Relaxed structures from a DFT study of an adatom of W on free-standing monolayer WS2 (2H) under 2% biaxial compression

They can include metastable forms and reference structures, such as a clean host or a free molecule. Learned potentials proposed many of the starting structures, and made any amorphous part.

A slab (S72W37), relaxed in HSE06:
109
Lattice="18.5744 0 0 -9.2872 16.0859 0 0 0 19" pbc="T T F"
S 0.007 1.837 6.831
S 15.473 1.837 6.831
S -7.677 15.138 6.791
S 4.582 15.138 6.791
S 7.74 15.218 6.805
S 3.103 1.81 6.869
S 6.197 1.8 6.883
S 9.283 1.8 6.883
S 12.377 1.81 6.868
S -1.547 4.476 6.913
S 1.56 4.466 6.917
S 4.649 4.49 6.911
S 7.74 4.492 6.912
S 10.831 4.49 6.911
S 13.92 4.466 6.917
S -3.099 7.138 6.926
S 0.005 7.138 6.926
S 3.106 7.155 6.929
S 6.197 7.169 6.932
S 9.283 7.17 6.932
S 12.374 7.155 6.929
S -4.646 9.813 6.914
S -1.547 9.808 6.911
S 1.552 9.813 6.914
S 4.663 9.842 6.926
S 7.74 9.849 6.935
S 10.817 9.842 6.926
S -6.186 12.485 6.882
S -3.09 12.488 6.884
S -0.004 12.488 6.884
S 3.091 12.485 6.882
S 6.238 12.543 6.919
S 9.242 12.543 6.919
S -4.619 15.181 6.859
S -1.547 15.185 6.873
S 1.524 15.181 6.859
W 0.062 0.011 8.328
W 15.418 0.011 8.327
W -7.735 13.405 8.444
W 4.641 13.405 8.444
W -6.176 16.083 8.418
W 3.082 16.083 8.418
W 6.197 -0.001 8.451
W 9.283 -0.001 8.451
W 1.551 2.65 8.463
W 4.648 2.684 8.468
W 7.74 2.687 8.472
W 10.832 2.684 8.468
W 13.929 2.65 8.463
W 17.027 2.662 8.456
W 0.003 5.345 8.501
W 15.477 5.345 8.501
W 3.101 5.361 8.502
W 6.194 5.372 8.501
W 9.286 5.372 8.501
W 12.379 5.361 8.502
W -1.547 8.03 8.502
W 1.55 8.037 8.505
W 13.93 8.037 8.505
W 4.649 8.057 8.512
W 7.74 8.063 8.517
W 10.831 8.057 8.512
W -6.191 10.724 8.489
W -3.094 10.715 8.483
W 0 10.715 8.483
W 3.096 10.724 8.489
W 6.204 10.76 8.506
W 9.276 10.76 8.506
W -4.637 13.399 8.452
W -1.547 13.398 8.459
W 1.543 13.399 8.452
W 7.74 13.547 8.505
S 3.107 1.758 10.031
S 6.194 1.778 10.042
S 9.286 1.778 10.042
S 12.373 1.759 10.031
S -6.19 12.528 10.041
S -3.095 12.517 10.045
S 0.001 12.517 10.045
S 3.096 12.528 10.041
S -7.737 15.196 9.981
S -4.647 15.193 10.02
S -1.547 15.191 10.033
S 1.553 15.193 10.02
S 4.642 15.196 9.981
S -0.048 1.722 10.094
S 15.528 1.722 10.093
S -1.547 4.438 10.065
S 1.553 4.431 10.067
S 13.927 4.431 10.066
S 4.648 4.456 10.072
S 7.74 4.462 10.072
S 10.832 4.456 10.072
S -3.096 7.135 10.083
S 0.002 7.135 10.083
S 3.1 7.149 10.087
S 12.38 7.149 10.087
S 6.193 7.157 10.091
S 9.287 7.157 10.091
S -4.642 9.835 10.073
S -1.547 9.829 10.07
S 1.547 9.835 10.073
S 4.649 9.861 10.082
S 7.74 9.866 10.094
S 10.831 9.861 10.082
S 6.206 12.599 10.06
S 9.274 12.599 10.06
W 7.74 15.894 10.371
S 7.74 14.801 12.209

A slab (S72W37, net moment 4 μB), relaxed in HSE06:
109
Lattice="18.5744 0 0 -9.2872 16.0859 0 0 0 19" pbc="T T F"
S 12.383 1.784 7.248
S 15.472 1.784 7.248
S -1.543 4.469 7.244
S 10.827 4.463 7.238
S 13.927 4.462 7.234
S 0.007 7.144 7.244
S 9.279 7.144 7.237
S 12.378 7.146 7.227
S -3.093 7.152 7.225
S -4.639 9.831 7.225
S -1.541 9.834 7.233
S 1.555 9.832 7.244
S 4.647 9.833 7.249
S 7.736 9.831 7.247
S 10.829 9.83 7.234
S -6.187 12.514 7.243
S -3.096 12.52 7.244
S 0.005 12.516 7.245
S 9.281 12.507 7.247
S 0.006 1.775 7.315
S 3.081 1.78 7.303
S 6.175 1.787 7.272
S 9.279 1.786 7.251
S 1.55 4.452 7.277
S 4.636 4.454 7.271
S 7.729 4.462 7.252
S 3.098 7.144 7.254
S 6.186 7.142 7.25
S 3.108 12.518 7.255
S 6.2 12.522 7.261
S -7.747 15.203 7.314
S -4.656 15.202 7.277
S -1.551 15.197 7.254
S 1.552 15.194 7.25
S 4.659 15.195 7.262
S 7.779 15.215 7.314
W 9.29 -0.001 8.832
W 12.385 0.001 8.832
W 15.482 0.027 8.847
W 7.737 2.68 8.838
W 10.832 2.681 8.825
W 13.927 2.684 8.83
W 16.99 2.688 8.83
W -0.002 5.366 8.836
W 3.097 5.367 8.846
W 6.189 5.36 8.838
W 9.285 5.36 8.822
W 12.379 5.362 8.811
W 15.471 5.371 8.81
W -4.644 8.042 8.804
W -1.548 8.046 8.812
W 1.549 8.047 8.827
W 4.645 8.045 8.831
W 7.738 8.039 8.824
W 10.833 8.039 8.811
W -3.093 10.722 8.812
W 0.003 10.726 8.821
W 3.099 10.726 8.829
W 6.193 10.724 8.831
W 9.288 10.718 8.829
W 12.387 10.713 8.81
W -4.641 13.401 8.836
W -1.544 13.404 8.827
W 1.552 13.406 8.83
W 4.654 13.41 8.841
W 7.762 13.393 8.847
W 10.824 13.368 8.83
W -3.091 16.084 8.847
W 0.025 0.015 8.902
W 1.548 2.689 8.89
W 4.638 2.678 8.868
W -6.185 16.082 8.889
S 6.202 1.784 10.431
S 9.291 1.787 10.411
S 12.378 1.792 10.408
S 15.465 1.8 10.43
S -1.573 4.492 10.403
S 1.549 4.506 10.436
S 4.646 4.479 10.431
S 7.744 4.471 10.413
S 10.836 4.472 10.399
S 13.925 4.481 10.396
S 9.291 7.148 10.399
S 12.384 7.15 10.387
S -3.101 7.157 10.389
S -0.007 7.161 10.404
S 3.096 7.164 10.415
S 6.194 7.153 10.411
S -4.64 9.822 10.389
S -1.549 9.83 10.395
S 1.547 9.834 10.406
S 4.645 9.832 10.411
S 7.741 9.823 10.407
S 10.843 9.818 10.396
S -6.183 12.477 10.403
S -3.089 12.499 10.404
S 0.003 12.508 10.406
S 3.098 12.513 10.411
S 6.197 12.504 10.42
S 9.291 12.492 10.429
S -4.612 15.174 10.436
S -1.536 15.185 10.415
S 1.551 15.191 10.412
S 4.642 15.201 10.42
S 3.095 1.786 10.466
S -0.05 1.946 10.543
S -7.635 15.071 10.534
S 7.714 15.173 10.535
W 0.099 0.06 11.775

A slab (S72W37, charge -2, net moment 4 μB), relaxed in HSE06:
109
Lattice="18.5744 0 0 -9.2872 16.0859 0 0 0 19" pbc="T T F"
S 6.174 1.788 7.23
S 9.282 1.786 7.207
S 12.391 1.786 7.211
S 15.486 1.786 7.227
S -1.538 4.448 7.222
S 1.546 4.431 7.248
S 4.635 4.453 7.23
S 7.731 4.464 7.208
S 10.832 4.465 7.198
S 13.934 4.458 7.204
S -3.09 7.147 7.193
S 0.007 7.135 7.208
S 3.096 7.14 7.213
S 6.188 7.146 7.208
S 9.283 7.149 7.198
S 12.382 7.149 7.191
S -4.643 9.836 7.193
S -1.543 9.833 7.195
S 1.555 9.831 7.204
S 4.649 9.836 7.209
S 7.742 9.838 7.212
S 10.827 9.838 7.205
S -6.204 12.53 7.223
S -3.104 12.523 7.208
S 0.004 12.516 7.203
S 3.115 12.522 7.215
S 6.217 12.534 7.237
S 9.29 12.519 7.23
S -4.677 15.209 7.248
S -1.555 15.196 7.212
S 1.555 15.194 7.209
S 4.676 15.202 7.236
S 0.003 1.734 7.309
S 3.079 1.778 7.272
S -7.784 15.221 7.31
S 7.797 15.225 7.299
W 6.195 -0.001 8.806
W 9.289 -0.001 8.788
W 12.384 0.002 8.793
W 15.499 0.039 8.825
W 4.643 2.68 8.826
W 7.739 2.681 8.793
W 10.834 2.682 8.783
W 13.93 2.682 8.799
W 17.001 2.675 8.824
W -3.098 5.367 8.78
W -0.001 5.358 8.807
W 3.096 5.365 8.806
W 6.191 5.362 8.794
W 9.286 5.361 8.779
W 12.381 5.363 8.774
W -4.642 8.044 8.769
W -1.545 8.045 8.776
W 1.549 8.045 8.787
W 4.644 8.045 8.788
W 7.74 8.041 8.784
W 10.835 8.041 8.775
W -6.188 10.719 8.781
W -3.092 10.725 8.776
W 0.003 10.725 8.779
W 3.099 10.727 8.788
W 6.194 10.724 8.794
W 9.287 10.723 8.8
W -4.647 13.406 8.807
W -1.546 13.404 8.786
W 1.552 13.406 8.787
W 4.657 13.413 8.808
W 7.783 13.404 8.827
W 10.819 13.385 8.827
W 0.004 0.002 8.946
W 3.084 0.009 8.858
W 1.549 2.665 8.858
S 3.108 1.794 10.447
S 6.204 1.787 10.388
S 9.292 1.788 10.368
S 12.376 1.792 10.371
S 15.462 1.803 10.424
S -1.567 4.492 10.38
S 1.551 4.492 10.401
S 4.65 4.479 10.389
S 7.745 4.472 10.368
S 10.836 4.472 10.358
S 13.924 4.478 10.363
S 9.291 7.148 10.358
S -3.098 7.157 10.354
S -0.003 7.158 10.368
S 3.095 7.161 10.374
S 6.194 7.152 10.368
S 12.386 7.15 10.352
S -4.637 9.824 10.354
S -1.546 9.831 10.357
S 1.547 9.834 10.364
S 4.643 9.831 10.37
S 7.74 9.821 10.372
S 10.841 9.819 10.364
S -6.179 12.482 10.381
S -3.089 12.503 10.368
S 0.003 12.509 10.364
S 3.098 12.513 10.372
S 6.201 12.503 10.385
S 9.293 12.489 10.425
S -4.621 15.183 10.401
S -1.538 15.186 10.373
S 1.549 15.191 10.37
S 4.642 15.205 10.383
S -0.049 1.95 10.621
S -7.62 15.067 10.622
S 7.679 15.158 10.596
W 0.037 0.02 11.809

A slab (S72W37, charge +2, net moment 4 μB), relaxed in rev-vdW-DF2:
109
Lattice="18.6587 0 0 -9.3293 16.1589 0 0 0 19" pbc="T T F"
S 3.114 1.798 7.214
S 6.222 1.799 7.191
S 9.336 1.799 7.181
S 12.451 1.799 7.2
S 15.561 1.796 7.235
S -1.553 4.461 7.235
S 1.556 4.471 7.221
S 4.669 4.489 7.191
S 7.782 4.493 7.178
S 10.892 4.491 7.185
S 14.001 4.482 7.208
S -3.109 7.174 7.201
S -0.002 7.163 7.204
S 3.11 7.178 7.188
S 6.226 7.186 7.181
S 9.336 7.188 7.185
S 12.442 7.183 7.193
S -4.671 9.879 7.201
S -1.561 9.871 7.193
S 1.554 9.871 7.186
S 4.67 9.878 7.187
S 7.784 9.884 7.201
S 10.882 9.884 7.208
S -6.242 12.583 7.235
S -3.126 12.575 7.204
S -0.004 12.569 7.186
S 3.119 12.573 7.193
S 6.234 12.576 7.218
S 9.335 12.578 7.236
S -4.679 15.271 7.22
S -1.558 15.264 7.187
S 1.56 15.264 7.187
S 4.679 15.27 7.217
S 0.002 1.772 7.283
S -7.793 15.274 7.282
S 7.792 15.271 7.276
W 3.126 0.037 8.838
W 6.231 0.009 8.797
W 9.331 0.004 8.782
W 12.431 0.004 8.799
W 15.533 0.009 8.847
W 1.595 2.688 8.839
W 4.682 2.703 8.805
W 7.784 2.7 8.781
W 10.885 2.698 8.787
W 13.989 2.696 8.82
W 0.004 5.377 8.821
W 3.123 5.391 8.798
W 6.23 5.391 8.782
W 9.334 5.389 8.781
W 12.438 5.388 8.794
W 15.545 5.388 8.813
W -4.665 8.079 8.796
W -1.555 8.077 8.797
W 1.557 8.077 8.789
W 4.669 8.079 8.782
W 7.779 8.078 8.787
W 10.885 8.078 8.795
W -3.112 10.773 8.797
W -0.001 10.772 8.785
W 3.11 10.771 8.785
W 6.219 10.764 8.8
W 9.329 10.767 8.82
W 12.438 10.768 8.813
W 7.774 13.448 8.848
W -4.67 13.474 8.82
W -1.556 13.469 8.789
W 1.553 13.467 8.785
W 4.665 13.466 8.809
W 17.088 2.682 8.861
W 10.868 13.458 8.861
W 9.326 16.157 8.875
S 3.158 1.823 10.437
S 6.247 1.806 10.394
S 9.331 1.799 10.383
S 12.418 1.798 10.402
S 15.517 1.804 10.446
S -1.566 4.516 10.427
S 1.583 4.517 10.416
S 4.688 4.507 10.394
S 7.783 4.494 10.381
S 10.88 4.491 10.388
S 13.981 4.501 10.409
S -3.111 7.192 10.401
S 0.005 7.191 10.399
S 3.118 7.191 10.388
S 6.223 7.182 10.383
S 9.329 7.177 10.388
S 12.438 7.181 10.395
S -4.657 9.869 10.401
S -1.551 9.877 10.39
S 1.554 9.875 10.384
S 4.656 9.865 10.388
S 7.766 9.856 10.402
S 10.888 9.857 10.409
S -6.2 12.545 10.427
S 6.19 12.535 10.418
S 9.321 12.537 10.446
S -3.099 12.568 10.399
S 0 12.567 10.384
S 3.097 12.561 10.391
S -4.626 15.271 10.416
S -1.542 15.263 10.388
S 1.543 15.259 10.387
S 4.621 15.253 10.417
S 0.031 1.901 10.521
S -7.666 15.236 10.519
S 7.655 15.194 10.503
W 9.303 16.14 11.822

A slab (S72W37, charge +1, net moment 5 μB), relaxed in rev-vdW-DF2:
109
Lattice="18.6587 0 0 -9.3293 16.1589 0 0 0 19" pbc="T T F"
S 3.104 1.793 7.231
S 6.213 1.798 7.203
S 9.33 1.798 7.19
S 12.446 1.798 7.203
S 15.555 1.793 7.231
S -1.553 4.474 7.221
S 1.554 4.474 7.221
S 4.662 4.483 7.203
S 7.774 4.489 7.189
S 10.885 4.489 7.189
S 13.997 4.483 7.203
S -3.11 7.178 7.194
S 0 7.172 7.2
S 3.11 7.178 7.194
S 6.221 7.182 7.19
S 9.33 7.184 7.19
S 12.438 7.182 7.19
S -4.669 9.878 7.194
S -1.557 9.875 7.189
S 1.557 9.875 7.189
S 4.669 9.878 7.194
S 7.779 9.882 7.203
S 10.88 9.882 7.203
S -6.233 12.578 7.221
S -3.12 12.575 7.2
S 0 12.572 7.189
S 3.12 12.575 7.2
S 6.233 12.578 7.221
S 9.33 12.576 7.231
S -4.679 15.269 7.221
S -1.559 15.265 7.193
S 1.559 15.265 7.193
S 4.679 15.269 7.22
S 0 1.771 7.287
S -7.796 15.275 7.286
S 7.797 15.275 7.286
W 3.125 0.014 8.845
W 6.226 0.004 8.803
W 9.33 0.003 8.789
W 12.433 0.004 8.803
W 15.534 0.014 8.845
W 1.574 2.702 8.845
W 4.671 2.698 8.816
W 7.777 2.697 8.792
W 10.882 2.697 8.792
W 13.988 2.698 8.816
W 17.085 2.702 8.845
W -3.115 5.392 8.803
W 0 5.386 8.814
W 3.115 5.392 8.803
W 6.223 5.389 8.792
W 9.33 5.388 8.787
W 12.436 5.389 8.792
W -4.666 8.08 8.79
W -1.556 8.081 8.791
W 1.556 8.081 8.791
W 4.666 8.08 8.79
W 7.775 8.078 8.792
W 10.884 8.078 8.792
W -6.218 10.767 8.803
W -3.11 10.773 8.791
W 0 10.774 8.786
W 3.11 10.773 8.791
W 6.219 10.767 8.803
W 9.33 10.767 8.816
W 7.778 13.447 8.845
W 10.881 13.447 8.845
W -4.666 13.468 8.814
W -1.554 13.468 8.791
W 1.554 13.468 8.791
W 4.666 13.468 8.814
W 0 0.001 8.895
S 3.135 1.811 10.438
S 6.237 1.8 10.402
S 9.329 1.798 10.389
S 12.422 1.8 10.402
S 15.524 1.811 10.438
S -1.569 4.524 10.419
S 1.57 4.524 10.419
S 4.676 4.503 10.402
S 7.779 4.492 10.389
S 10.88 4.492 10.389
S 13.983 4.503 10.402
S -3.113 7.193 10.393
S 0 7.195 10.396
S 3.113 7.193 10.393
S 6.22 7.183 10.39
S 9.329 7.178 10.389
S 12.439 7.183 10.39
S -4.657 9.869 10.393
S -1.552 9.878 10.387
S 1.553 9.878 10.387
S 4.658 9.869 10.393
S 7.769 9.86 10.402
S 10.89 9.86 10.402
S -6.198 12.54 10.419
S 6.198 12.54 10.419
S 9.329 12.54 10.438
S -3.099 12.564 10.396
S 0 12.567 10.387
S 3.1 12.564 10.396
S -4.628 15.258 10.419
S -1.544 15.26 10.392
S 1.545 15.26 10.392
S 4.628 15.258 10.419
S 0 1.929 10.517
S -7.66 15.196 10.517
S 7.661 15.196 10.517
W 0 0.001 11.811

A slab (S72W37, net moment 6 μB), relaxed in rev-vdW-DF2:
109
Lattice="18.6587 0 0 -9.3293 16.1589 0 0 0 19" pbc="T T F"
S 6.214 1.795 7.127
S 9.33 1.795 7.118
S 12.446 1.795 7.127
S -1.554 4.474 7.142
S 1.554 4.474 7.141
S 4.661 4.483 7.127
S 7.773 4.487 7.117
S 10.886 4.488 7.118
S 13.997 4.484 7.127
S -3.11 7.178 7.121
S 0 7.173 7.125
S 3.109 7.178 7.121
S 6.22 7.181 7.118
S 9.329 7.183 7.118
S 12.439 7.182 7.119
S -4.668 9.878 7.122
S -1.557 9.874 7.118
S 1.556 9.874 7.118
S 4.668 9.877 7.121
S 7.777 9.88 7.127
S 10.881 9.88 7.128
S -6.231 12.576 7.142
S -3.118 12.573 7.126
S 0 12.57 7.118
S 3.118 12.573 7.126
S 6.231 12.576 7.141
S 9.329 12.576 7.15
S -4.677 15.267 7.142
S -1.558 15.263 7.122
S 1.559 15.263 7.122
S 4.678 15.268 7.142
S 0 1.77 7.197
S 3.103 1.791 7.15
S 15.557 1.791 7.15
S -7.796 15.273 7.197
S 7.797 15.274 7.197
W 6.224 0.001 8.728
W 9.33 0 8.717
W 12.436 0.001 8.728
W 4.669 2.695 8.734
W 7.776 2.693 8.718
W 10.883 2.694 8.718
W 13.99 2.696 8.734
W -3.113 5.389 8.728
W 0 5.385 8.736
W 3.113 5.389 8.727
W 6.221 5.387 8.718
W 9.329 5.386 8.714
W 12.438 5.387 8.718
W -4.665 8.08 8.717
W -1.555 8.08 8.719
W 1.555 8.08 8.718
W 4.665 8.079 8.717
W 7.774 8.078 8.718
W 10.884 8.078 8.718
W -6.219 10.769 8.728
W -3.11 10.772 8.719
W 0 10.773 8.715
W 3.11 10.772 8.719
W 6.219 10.769 8.727
W 9.329 10.767 8.734
W -4.666 13.466 8.736
W -1.554 13.466 8.719
W 1.555 13.466 8.719
W 4.666 13.467 8.736
W 0 0 8.811
W 3.119 0.007 8.761
W 15.54 0.007 8.76
W 1.566 2.698 8.76
W 17.094 2.698 8.76
W 7.775 13.454 8.76
W 10.883 13.454 8.76
S 6.231 1.798 10.325
S 9.33 1.796 10.316
S 12.429 1.799 10.325
S -1.564 4.512 10.341
S 1.564 4.512 10.341
S 4.672 4.496 10.325
S 7.777 4.49 10.314
S 10.882 4.49 10.315
S 13.986 4.497 10.325
S -3.112 7.189 10.32
S 0 7.19 10.321
S 3.112 7.188 10.319
S 6.22 7.181 10.316
S 9.329 7.178 10.315
S 12.438 7.182 10.316
S -4.66 9.87 10.32
S -1.553 9.876 10.315
S 1.553 9.876 10.315
S 4.66 9.87 10.319
S 7.771 9.864 10.325
S 10.886 9.864 10.326
S -6.204 12.549 10.341
S 6.204 12.548 10.341
S -3.103 12.564 10.322
S 0 12.566 10.315
S 3.103 12.564 10.321
S -4.64 15.257 10.342
S -1.548 15.259 10.32
S 1.549 15.26 10.32
S 4.641 15.258 10.341
S 3.13 1.807 10.356
S 15.53 1.807 10.356
S 0.001 1.891 10.436
S 9.329 12.545 10.356
S -7.692 15.214 10.435
S 7.692 15.213 10.436
W 0.001 0.003 11.883

A slab (S72W37, charge -1, net moment 3 μB), relaxed in rev-vdW-DF2:
109
Lattice="18.6587 0 0 -9.3293 16.1589 0 0 0 19" pbc="T T F"
S -3.104 7.183 7.25
S -4.661 9.879 7.25
S 6.193 1.795 7.31
S 9.317 1.794 7.28
S 12.442 1.792 7.279
S 15.552 1.796 7.292
S -1.544 4.48 7.281
S 1.553 4.454 7.324
S 4.651 4.466 7.311
S 7.759 4.48 7.283
S 10.874 4.482 7.265
S 13.992 4.479 7.262
S 0.009 7.171 7.275
S 3.11 7.172 7.286
S 6.212 7.173 7.283
S 9.318 7.177 7.266
S 12.433 7.178 7.251
S -1.547 9.879 7.258
S 1.564 9.876 7.273
S 4.67 9.878 7.281
S 7.773 9.879 7.281
S 10.874 9.878 7.263
S -6.222 12.582 7.281
S -3.115 12.581 7.274
S 0.005 12.574 7.272
S 3.126 12.577 7.284
S 6.239 12.586 7.3
S 9.331 12.571 7.293
S -4.696 15.277 7.322
S -1.563 15.266 7.284
S 1.56 15.263 7.279
S 4.69 15.269 7.299
S 0.002 1.766 7.371
S 3.082 1.779 7.36
S -7.799 15.278 7.372
S 7.822 15.289 7.356
W -4.665 8.079 8.844
W 9.331 -0.002 8.878
W 12.441 0.001 8.881
W 15.558 0.037 8.905
W 4.654 2.687 8.931
W 7.769 2.691 8.888
W 10.88 2.693 8.871
W 13.99 2.698 8.882
W 17.069 2.702 8.904
W -0.004 5.388 8.894
W 3.109 5.392 8.901
W 6.215 5.383 8.889
W 9.325 5.384 8.868
W 12.434 5.386 8.854
W 15.54 5.397 8.855
W -1.554 8.083 8.856
W 1.555 8.083 8.875
W 4.664 8.082 8.88
W 7.772 8.076 8.872
W 10.881 8.075 8.855
W -3.106 10.771 8.855
W 0.003 10.775 8.865
W 3.113 10.776 8.877
W 6.221 10.773 8.883
W 9.331 10.767 8.883
W 12.444 10.76 8.855
W 10.875 13.431 8.905
W -4.665 13.461 8.893
W -1.551 13.464 8.873
W 1.559 13.467 8.875
W 4.676 13.473 8.893
W 7.81 13.456 8.907
W -3.106 16.155 8.899
W 0.024 0.015 8.986
W 1.544 2.687 8.964
W -6.229 16.153 8.964
S -3.117 7.193 10.449
S 12.441 7.182 10.447
S -4.658 9.864 10.449
S 6.23 1.79 10.504
S 9.333 1.795 10.476
S 12.431 1.801 10.474
S 15.526 1.813 10.516
S -1.59 4.528 10.479
S 1.556 4.529 10.514
S 4.666 4.5 10.505
S 7.78 4.491 10.48
S 10.885 4.493 10.461
S 13.985 4.504 10.461
S -0.009 7.197 10.472
S 3.108 7.199 10.484
S 6.221 7.185 10.478
S 9.334 7.18 10.462
S -1.555 9.875 10.456
S 1.552 9.88 10.471
S 4.664 9.878 10.479
S 7.775 9.865 10.476
S 10.894 9.859 10.461
S -6.202 12.518 10.479
S 9.334 12.541 10.517
S -3.1 12.553 10.47
S 0.003 12.564 10.469
S 3.111 12.57 10.478
S 6.226 12.562 10.489
S -4.628 15.242 10.513
S -1.541 15.251 10.482
S 1.557 15.26 10.476
S 4.662 15.271 10.488
S 3.105 1.792 10.566
S 7.733 15.238 10.633
S -0.07 2.051 10.741
S -7.585 15.073 10.741
W 0.125 0.07 11.75

A slab (S72W37, charge -2, net moment 2 μB), relaxed in rev-vdW-DF2:
109
Lattice="18.6587 0 0 -9.3293 16.1589 0 0 0 19" pbc="T T F"
S -1.555 9.875 7.248
S 1.555 9.875 7.248
S 4.666 9.879 7.25
S 0 12.569 7.248
S 0 1.757 7.33
S 3.106 1.795 7.273
S 6.207 1.798 7.263
S 9.33 1.797 7.255
S 12.452 1.797 7.264
S 15.554 1.795 7.274
S -1.548 4.469 7.273
S 1.548 4.47 7.272
S 4.66 4.479 7.262
S 7.773 4.488 7.254
S 10.886 4.488 7.254
S 13.999 4.478 7.263
S -3.108 7.18 7.251
S 0 7.17 7.257
S 3.108 7.18 7.25
S 6.221 7.181 7.254
S 9.329 7.184 7.254
S 12.438 7.181 7.254
S -4.666 9.879 7.25
S 7.781 9.885 7.261
S 10.878 9.885 7.262
S -6.231 12.584 7.266
S -3.12 12.575 7.256
S 3.119 12.575 7.256
S 6.231 12.583 7.266
S 9.329 12.57 7.271
S -7.817 15.288 7.34
S -4.684 15.265 7.268
S -1.558 15.262 7.251
S 1.559 15.262 7.251
S 4.684 15.265 7.269
S 7.816 15.288 7.34
W 9.329 -0.001 8.849
W -4.663 8.082 8.848
W -1.554 8.082 8.849
W 1.554 8.082 8.849
W 4.663 8.082 8.848
W -3.108 10.773 8.848
W 0 10.774 8.847
W 3.108 10.773 8.848
W -1.553 13.465 8.848
W 1.553 13.465 8.848
W 3.11 0.031 8.882
W 15.549 0.03 8.884
W 1.58 2.67 8.883
W 4.658 2.691 8.875
W 7.774 2.694 8.854
W 10.885 2.694 8.854
W 14.002 2.691 8.876
W 17.08 2.67 8.884
W -3.111 5.391 8.854
W 0 5.378 8.866
W 3.111 5.392 8.854
W 6.22 5.386 8.853
W 9.329 5.387 8.851
W 12.439 5.386 8.854
W 7.775 8.08 8.853
W 10.884 8.08 8.853
W -6.216 10.773 8.853
W 6.216 10.773 8.853
W 9.329 10.779 8.873
W 7.801 13.45 8.877
W -4.673 13.471 8.863
W 4.673 13.471 8.863
W 10.857 13.45 8.877
W -3.108 16.157 8.854
W 3.108 16.157 8.855
W -0.002 0.018 8.97
S 9.329 1.794 10.448
S -3.109 7.189 10.45
S 3.109 7.189 10.449
S 6.218 7.183 10.448
S 9.329 7.182 10.45
S 12.441 7.183 10.448
S -4.66 9.875 10.449
S -1.553 9.877 10.447
S 1.553 9.877 10.447
S 4.659 9.874 10.448
S -3.109 12.568 10.449
S 0 12.566 10.448
S 3.108 12.567 10.449
S -1.551 15.258 10.449
S 1.551 15.258 10.449
S 3.111 1.794 10.509
S 6.225 1.793 10.457
S 12.434 1.793 10.458
S 15.549 1.794 10.51
S -1.569 4.498 10.46
S 1.57 4.498 10.46
S 4.665 4.496 10.458
S 7.775 4.49 10.45
S 10.884 4.49 10.45
S 13.994 4.496 10.458
S 0 7.185 10.451
S 7.769 9.872 10.456
S 10.89 9.872 10.456
S -6.219 12.555 10.461
S 6.218 12.554 10.461
S 9.329 12.568 10.502
S -4.65 15.267 10.462
S 4.65 15.266 10.463
S 0.001 1.969 10.719
S -7.639 15.184 10.696
S 7.637 15.182 10.696
W -0.002 0.012 11.752
